Relaxed structures: amorphous Hf47Zr28Ta13Al12 oxide

A learned potential made each cell by melting and quenching, and DFT then relaxed it at 0 K.

A cell of the glass, with its volume free (Al4Hf16O66Ta4Zr9), relaxed in r2SCAN+rVV10:
99
Lattice="10.7769 0 0 0 10.7769 0 0 0 10.7769" pbc="T T T"
O 7.255 5.125 0.03
O 0.84 2.385 0.079
O 1.329 5.872 0.192
O 8.038 8.452 0.242
Hf 3.379 5.996 0.507
Zr 6.787 6.956 0.645
Hf 5.773 3.66 0.664
Hf 8.935 4.243 0.682
O 2.732 4.029 0.82
O 3.309 9.754 0.796
O 0.102 0.102 1.032
O 4.867 7.638 1.033
Al 3.855 0.691 1.277
Hf 9.124 9.987 1.288
Zr 0.392 7.11 1.529
O 9.434 5.974 1.589
O 4.748 2.237 1.66
O 7.396 3.317 1.89
O 2.466 7.166 1.924
Ta 0.602 1.648 1.981
O 9.895 2.99 1.973
O 4.771 4.926 2.054
O 2.457 1.383 2.187
O 8.097 0.492 2.356
O 9.721 8.452 2.482
O 6.921 6.495 2.595
Hf 3.569 8.718 2.633
Hf 3.302 3.345 2.726
O 4.554 10.56 2.773
O 1.302 3.448 3.171
Zr 8.528 2.188 3.3
O 10.46 0.957 3.495
O 0.284 6.476 3.555
Zr 8.68 6.963 3.68
O 1.994 8.95 3.757
Hf 5.341 5.766 3.902
O 4.712 7.644 3.956
O 3.57 4.682 4.266
Al 4.71 0.486 4.362
O 4.059 2.116 4.404
O 9.001 5.08 4.461
O 7.647 8.818 4.48
Zr 0.337 4.554 4.644
O 7.345 2.825 4.888
O 10.019 2.843 4.91
Hf 0.847 7.982 5.03
O 6.298 0.403 5.135
O 6.924 6.548 5.099
O 10.668 9.818 5.432
O 9.671 7.468 5.514
O 4.218 9.894 5.451
O 1.953 0.713 5.619
Zr 0.06 1.118 5.629
O 5.609 4.514 5.554
Hf 5.819 8.499 5.583
O 1.511 6.151 5.744
Hf 3.878 3.422 5.961
O 1.808 3.636 6.024
Zr 7.597 4.755 6.03
Zr 8.828 9.229 6.036
O 8.773 0.577 6.101
Ta 7.132 1.579 6.368
O 4.811 7.384 6.814
O 1.62 8.584 6.896
Hf 2.781 10.212 6.852
O 10.448 4.685 6.979
O 5.376 2.247 7.058
O 7.071 9.004 7.153
O 8.172 3.081 7.287
Ta 1.589 5.175 7.394
O 3.551 4.918 7.484
O 3.101 1.47 7.758
O 0.069 1.67 7.822
O 6.969 5.533 7.764
O 7.045 0.654 8.225
O 9.518 8.892 8.206
Zr 5.163 6.103 8.283
O 4.236 9.94 8.284
Hf 9.879 3.339 8.387
O 0.915 6.664 8.409
Ta 0.504 8.506 8.75
Hf 4.886 1.066 8.79
O 1.523 3.686 8.822
O 1.481 10.226 8.799
Hf 1.687 1.463 9.2
Hf 7.431 9.353 9.165
O 6.087 7.733 9.458
O 3.421 7.185 9.565
Al 7.614 1.418 9.775
O 6.067 2.245 10.029
O 8.697 2.716 9.975
O 10.265 4.565 10
Hf 4.337 8.89 10.075
O 4.858 5.054 10.153
O 5.859 10.298 10.156
O 8.517 10.775 10.236
O 3.473 1.202 10.286
Al 1.205 4.148 10.555
O 0.22 8.373 10.586

A cell of the glass, with its volume free (Al4Hf15O66Ta4Zr10), relaxed in r2SCAN+rVV10:
99
Lattice="10.6798 0 0 0 10.6798 0 0 0 10.6798" pbc="T T T"
Hf 1.339 3.486 0.286
O 10.36 4.695 0.335
O 7.37 5.264 0.483
Ta 9.127 6.068 0.732
O 2.42 7.109 0.665
O 7.71 7.829 0.746
O 0.272 0.04 0.847
O 4.905 8.155 0.822
O 7.912 0.264 0.901
Hf 4.041 1.2 0.977
Zr 9.593 1.596 1.064
O 4.43 5.452 1.13
O 10.36 7.34 1.335
Zr 0.958 8.739 1.322
O 2.936 3.379 1.611
O 5.479 2.669 1.697
O 8.079 2.947 1.79
O 5.447 10.663 1.797
O 0.468 2.646 1.981
Zr 6.541 8.794 2.134
Zr 3.758 7.234 2.231
O 2.738 0.729 2.411
Hf 6.945 1.263 2.498
Ta 4.602 4.235 2.711
O 8.841 5.624 2.659
O 2.326 8.524 2.914
O 10.49 9.262 3.142
O 9.202 0.97 3.22
Hf 2.107 2.319 3.222
Al 7.955 4.066 3.199
O 6.303 4.74 3.25
O 5.413 7.805 3.449
O 3.62 5.709 3.615
O 8.045 8.079 3.611
O 7.114 10.266 3.579
O 3.844 3.057 3.999
O 7.244 2.509 4.145
Al 9.775 5.821 4.196
Ta 8.919 9.781 4.192
O 9.492 4.002 4.252
O 0.447 6.893 4.498
Zr 1.222 8.709 4.644
O 0.92 1.978 4.746
Hf 9.546 2.182 5.063
O 5.15 0.517 5.237
O 2.528 10.448 5.221
Hf 7.026 7.399 5.392
O 10.597 10.19 5.435
O 8.774 6.174 5.603
O 8.357 0.559 5.707
O 2.018 4.89 5.704
Zr 3.565 6.131 5.675
O 5.623 5.873 5.812
O 2.98 8.071 5.789
O 8.436 8.822 5.909
Hf 6.55 1.838 5.973
Ta 4.201 9.863 6.107
O 5.621 8.635 6.259
Hf 1.621 1.132 6.49
O 8.188 2.955 6.516
O 10.558 2.137 6.897
O 5.329 3.213 6.872
Hf 9.487 10.027 7.241
O 10.626 8.281 7.401
O 2.602 2.599 7.473
Hf 9.619 6.461 7.532
O 7.423 6.738 7.529
O 3.64 0.179 7.631
Hf 1.678 4.501 7.576
O 3.697 5.469 7.639
Hf 5.902 5.101 7.723
O 6.233 1.033 7.819
O 10.268 4.537 7.788
O 0.858 10.623 7.927
O 1.14 6.385 8.1
Hf 9.112 2.903 8.297
O 8.911 0.861 8.409
Hf 4.462 2.12 8.418
Al 1.418 8.038 8.528
O 7.456 4.165 8.676
O 8.214 9.267 8.695
O 3.223 7.997 8.953
O 5.517 6.488 9.231
O 4.953 3.932 9.393
Zr 7.163 7.702 9.442
Hf 7.227 0.316 9.478
O 9.085 6.674 9.488
O 5.862 9.409 9.513
O 2.256 4.59 9.621
Zr 1.375 0.333 9.835
Zr 3.631 6.034 9.899
O 0.902 8.956 9.92
O 0.144 2.156 9.965
Al 4.243 8.991 10.048
O 5.509 1.474 10.117
O 2.776 1.925 10.099
O 8.187 2.282 10.118
Zr 6.675 3.568 10.581
O 3.171 10.214 10.676

A cell of the glass, with its volume free (Al4Hf16O66Ta4Zr9), relaxed in r2SCAN+rVV10:
99
Lattice="10.6533 0 0 0 10.6533 0 0 0 10.6533" pbc="T T T"
O 6.185 0.273 0.17
O 8.167 8.757 0.231
Hf 2.091 2.896 0.304
Hf 3.638 5.91 0.317
Hf 1.425 9.135 0.292
Zr 10.464 5.294 0.45
Hf 4.492 9.783 0.476
Al 7.843 10.477 0.637
O 0.449 1.663 0.71
O 9.017 3.869 0.837
O 1.878 4.902 0.804
O 5.54 5.886 0.977
O 8.727 6.424 1.006
Zr 7.052 4.38 1.091
O 0.655 7.321 1.158
O 8.573 1.357 1.275
O 10.512 9.757 1.396
O 3.265 1.92 1.466
O 5.606 8.574 1.652
O 6.106 2.845 1.801
O 2.812 9.572 1.834
Hf 9.222 8.139 1.967
O 3.384 6.647 2.28
Zr 10.178 0.909 2.392
O 8.153 9.944 2.405
O 0.001 5.092 2.625
O 5.148 0.191 2.774
Zr 5.425 6.738 2.845
Hf 4.522 2.319 2.891
O 7.164 5.24 2.952
Hf 1.466 6.685 3.069
O 7.386 7.711 3.231
O 0.731 2.353 3.306
Ta 6.504 9.626 3.404
O 4.277 4.222 3.548
O 10.253 7.745 3.658
Hf 3.37 9.778 3.73
O 3.046 1.155 4.048
O 0.087 10.382 3.981
O 9.007 2.593 4.136
O 5.025 8.617 4.118
Ta 10.609 3.943 4.164
O 2.246 8.05 4.25
O 1.584 5.239 4.558
O 7.181 0.236 4.68
Hf 7.824 6.113 4.708
O 5.596 2.335 4.802
O 5.762 6.191 4.902
Zr 1.29 1.024 5.148
Al 10.103 8.922 5.109
Ta 7.455 2.115 5.197
O 9.635 5.32 5.189
Hf 5.144 4.314 5.346
O 7.276 4.102 5.478
O 8.358 8.215 5.477
O 2.443 10.008 5.546
O 0.604 3.009 5.737
Al 2.129 8.355 6.145
Al 2.305 5.43 6.179
O 0.409 7.78 6.263
O 10.206 10.316 6.301
O 3.385 4.079 6.458
O 3.137 6.926 6.516
O 5.398 8.448 6.62
O 7.495 2.006 7.05
O 7.852 6.208 6.972
O 1.775 1.299 7.097
Ta 7.171 8.271 7.073
Hf 10.013 6.253 7.282
O 5.661 4.367 7.41
O 1.109 5.2 7.42
O 9.489 4.18 7.622
O 7.441 10.096 7.562
Zr 0.681 3.069 7.797
O 2.703 9.068 7.785
Hf 7.553 4.085 7.946
O 4.782 1.757 8.242
Zr 4.237 7.808 8.218
O 8.962 8.151 8.163
Hf 9.668 10.185 8.192
Zr 3.116 0.385 8.324
O 10.143 1.582 8.428
Zr 4.106 3.803 8.501
Hf 6.504 0.798 8.816
O 6.369 7.622 8.794
O 3.824 5.884 8.908
O 2.419 2.614 8.985
O 4.877 9.904 8.983
O 9.975 6.259 9.346
O 0.46 9.472 9.288
O 7.376 2.663 9.481
O 8.463 0.351 9.682
O 7.338 5.185 9.666
O 0.268 3.687 9.847
Hf 8.089 7.088 9.778
O 2.713 0.035 10.231
Hf 9.359 2.243 10.254
O 3.447 8.009 10.377
O 4.036 3.924 10.505

A cell of the glass, with its volume free (Al3Hf15O65Ta5Zr9), relaxed in r2SCAN+rVV10:
97
Lattice="10.5903 0 0 0 10.5903 0 0 0 10.5903" pbc="T T T"
O 9.697 4.947 0.019
Zr 7.938 3.748 0.431
Hf 3.067 5.195 0.358
O 1.323 6.235 0.361
Hf 4.916 1.7 0.468
Zr 0.593 8.352 0.512
O 6.32 8.222 0.866
O 1.799 3.857 1.328
O 6.655 5.506 1.334
O 2.216 9.001 1.407
O 7.611 10.439 1.509
O 9.266 2.274 1.618
O 6.435 2.556 1.613
Zr 0.112 5.102 1.758
O 10.232 9.486 2.01
O 4.747 0.365 2.079
O 3.65 5.883 2.054
O 0.041 7.061 2.223
O 8.744 4.541 2.315
Hf 9.278 0.541 2.538
O 3.953 2.822 2.502
O 1.878 0.984 2.611
Zr 6.552 9.22 2.779
O 7.873 7.694 2.901
Ta 2.135 2.748 2.983
Hf 3.075 9.766 2.956
O 4.716 8.462 3.118
Hf 7.327 5.801 3.172
O 0.475 3.93 3.405
Zr 5.76 1.914 3.462
Hf 9.843 8.158 3.707
Hf 3.926 6.638 3.781
Zr 9.1 3.227 3.913
O 7.825 1.555 3.959
O 8.475 9.719 4.002
O 10.265 1.442 4.223
O 7.002 3.949 4.17
O 2.572 7.989 4.189
O 9.126 6.06 4.288
O 5.777 6.219 4.402
O 0.744 9.506 4.435
O 5.903 10.578 4.395
O 3.054 0 4.913
O 2.099 2.671 4.944
O 3.587 5.029 5.01
O 4.976 2.607 5.103
Hf 1.052 0.641 5.502
O 0.144 7.354 5.509
Hf 5.634 4.407 5.632
Zr 7.934 0.22 5.7
Al 1.617 8.314 5.65
O 9.446 3.902 5.755
Al 2.374 4.168 5.957
O 6.587 8.81 6.148
Hf 4.681 10.402 6.138
Ta 9.653 5.852 6.155
O 7.53 5.764 6.281
O 9.768 10.229 6.386
O 0.909 4.982 6.61
O 2.619 7.167 6.663
O 8.509 1.848 6.83
O 6.229 0.755 6.863
O 1.504 9.547 7.042
O 0.891 1.814 7.237
Ta 7.01 7.354 7.215
O 8.895 7.627 7.248
O 6.281 3.495 7.337
O 3.464 3.719 7.337
O 3.376 0.825 7.431
O 5.234 6.153 7.366
Hf 9.9 3.073 7.649
O 4.207 9.013 7.56
O 9.432 5.095 7.986
Ta 3.64 7.103 8.16
Hf 9.993 9.265 8.206
Zr 7.142 1.653 8.42
O 8.19 10.348 8.511
Zr 2.522 2.478 8.554
Ta 2.661 10.004 8.697
Hf 5.408 4.429 8.842
O 2.561 5.685 8.88
O 0.369 7.552 8.889
O 0.905 3.54 9.067
Hf 0.453 5.586 9.101
O 6.696 7.832 9.054
O 8.725 2.687 9.299
O 7.066 5.268 9.54
O 2.977 8.329 9.543
O 0.893 10.087 9.463
O 6.229 2.883 9.848
O 6.012 0.433 9.885
O 3.184 0.897 9.913
O 4.689 6.159 9.97
O 3.856 3.454 10.057
O 9.26 8.816 10.218
Hf 7.375 9.498 10.254
Al 6.336 6.647 10.558

A cell of the glass, with its volume free (Al4Hf15O64Ta4Zr9), relaxed in r2SCAN+rVV10:
96
Lattice="10.6628 0 0 0 10.6628 0 0 0 10.6628" pbc="T T T"
O 9.543 0.229 0.037
Al 5.241 2.317 0.18
Hf 10.654 4.815 0.219
Hf 1.837 7.77 0.178
O 2.134 4.559 0.52
Ta 7.61 6.405 0.527
O 6.694 1.139 0.743
O 0.39 8.965 1.19
O 8.72 4.988 1.337
O 4.13 2.076 1.484
O 0.512 6.439 1.527
Zr 2.252 2.557 1.609
O 6.162 6.574 1.643
O 2.993 7.02 1.562
Hf 10.253 0.133 1.945
O 8.519 7.548 1.922
O 6.408 9.565 1.851
O 0.311 3.844 2.034
O 8.985 1.79 2.05
Al 10.22 7.739 2.225
O 1.239 1.012 2.32
Ta 2.161 5.625 2.622
Zr 7.124 0.816 2.708
Hf 9.072 3.722 2.852
O 2.844 3.979 2.991
Zr 6.6 7.904 3.232
O 7.175 2.993 3.252
O 8.628 10.172 3.266
O 0.042 8.348 3.791
O 0.77 5.923 4.026
O 5.718 1.027 4.127
O 3.156 6.466 4.136
O 5.217 8.905 4.164
O 8.869 5.259 4.36
O 10.18 3.182 4.53
O 6.113 6.254 4.533
O 10.511 0.419 4.778
O 8.007 7.936 4.817
O 2.61 9.458 4.925
Zr 6.243 3.007 5.044
O 4.503 4.022 4.96
Hf 1.648 7.719 5.121
Hf 9.429 9.363 5.087
O 2.926 1.247 5.223
Hf 4.506 10.407 5.245
Al 9.773 1.818 5.534
Ta 0.06 4.84 5.465
O 8.013 1.829 5.71
Hf 4.494 5.954 5.727
Hf 7.744 6.116 5.802
O 1.758 4.24 5.916
Hf 1.486 0.123 6.233
Zr 3.278 2.919 6.222
O 0.448 9.044 6.235
O 5.264 1.95 6.507
O 6.611 4.552 6.521
O 0.456 6.57 6.501
O 0.448 1.985 6.639
O 3.045 7.225 6.566
O 5.842 10.017 6.655
O 9.392 4.94 6.899
O 8.7 10.093 6.874
Hf 7.076 0.76 7.236
O 5.54 7.082 7.196
O 3.243 10.103 7.368
O 4.071 4.67 7.491
O 8.234 7.116 7.577
O 2.634 2.092 7.953
Hf 3.852 8.224 8.112
Ta 10.089 6.479 8.227
O 0.855 0.118 8.38
O 9.269 1.521 8.361
O 6.966 2.445 8.414
Zr 5.948 4.162 8.602
Al 6.726 7.455 8.565
Zr 0.477 2.275 8.698
O 0.878 4.279 8.693
O 10.264 8.258 8.743
Hf 9.601 10.114 8.782
O 5.483 8.67 9.147
Hf 2.944 0.498 9.217
Zr 2.793 4.863 9.221
O 7.518 10.649 9.155
O 3.375 6.75 9.422
O 6.52 5.916 9.499
O 0.936 6.406 9.634
O 4.335 3.538 9.748
O 9.145 5.753 9.738
O 2.767 9.215 9.803
O 4.823 0.685 9.885
Zr 8.18 2.018 10.124
O 7.613 8.113 10.155
O 1.777 1.744 10.332
O 9.896 3.047 10.275
Hf 6.282 9.87 10.535
O 6.691 3.451 10.575

A cell of the glass, with its volume free (Al4Hf15O64Ta4Zr9), relaxed in r2SCAN+rVV10:
96
Lattice="10.4882 0 0 0 10.4882 0 0 0 10.4882" pbc="T T T"
Hf 5.087 9.962 0.061
Al 5.073 6.975 0.25
O 1.724 0.363 0.263
O 2.993 3.331 0.317
O 5.676 3.578 0.349
O 6.694 6.033 0.259
O 6.832 0.773 0.607
O 9.629 0.33 0.675
O 3.75 8.281 0.697
O 10.15 4.899 1.156
O 8.419 8.233 1.245
Zr 1.443 4.027 1.401
O 0.793 8.671 1.387
Zr 7.427 4.343 1.513
Ta 4.467 2.621 1.558
O 1.963 6.302 1.664
Hf 10.153 6.894 1.721
Hf 7.993 10.147 1.859
Hf 0.651 0.202 1.97
O 4.937 6.504 2.008
O 6.03 9.175 1.956
O 0.717 2.291 2.309
O 4.45 0.912 2.39
O 8.3 5.997 2.362
O 8.411 3.023 2.723
O 5.894 3.378 2.723
O 3.208 3.499 2.731
Ta 3.301 7.322 2.667
Hf 6.939 7.409 2.999
O 9.57 0.032 3.181
O 3.13 9.163 3.236
O 7.034 0.436 3.551
O 1.037 4.659 3.616
O 0.158 7.177 3.673
Hf 10.076 3.149 3.876
O 7.951 8.723 3.948
Zr 4.946 10.071 3.93
Hf 6.939 2.337 4.097
O 5.174 7.949 4.058
O 3.081 6.252 4.222
O 6.91 5.937 4.539
Hf 2.717 4.001 4.668
Al 8.593 10.291 4.729
O 1.179 2.408 4.92
O 5.291 1.574 5.044
O 8.921 1.804 4.965
O 9.527 4.786 5.03
O 4.63 4.431 5.137
Ta 0.532 6.194 5.206
Zr 5.131 6.448 5.486
O 7.18 3.366 5.809
O 9.883 9.756 5.781
O 2.257 10.298 6.07
O 7.489 0.19 6.231
O 3.231 2.605 6.178
O 1.823 5.043 6.241
O 1.355 7.741 6.197
O 4.77 9.431 6.187
Zr 7.94 5.476 6.36
Ta 1.707 1.48 6.526
O 9.608 6.725 6.503
Hf 5.193 3.089 6.565
O 6.697 7.404 6.588
Hf 8.491 2.133 7.018
O 3.863 6.937 6.958
O 5.931 5.028 7.131
Hf 10.186 8.589 7.188
Hf 3.036 8.755 7.18
O 10.438 1.557 7.267
Hf 6.534 9.314 7.263
O 9.173 3.942 7.565
O 6.582 2.657 8.203
Zr 2.856 5.567 8.221
O 8.383 8.734 8.233
O 4.151 3.632 8.333
O 2.134 1.663 8.417
O 7.911 5.815 8.548
O 0.736 9.62 8.595
O 2.117 7.416 8.714
O 6.055 0.083 8.78
O 8.613 1.21 8.853
O 3.586 9.567 8.971
Hf 6.177 4.65 9.146
O 1.307 4.914 9.168
Zr 0.142 1.116 9.422
Al 3.358 2.423 9.353
Hf 9.797 4.682 9.421
Al 6.994 1.438 9.466
O 4.458 5.862 9.527
Zr 7.983 7.473 9.753
O 6.011 8.257 9.805
O 9.88 6.772 10.044
Zr 1.962 8.812 10.144
O 0.227 2.93 10.165
O 8.041 3.793 10.197
O 4.391 1.407 10.337
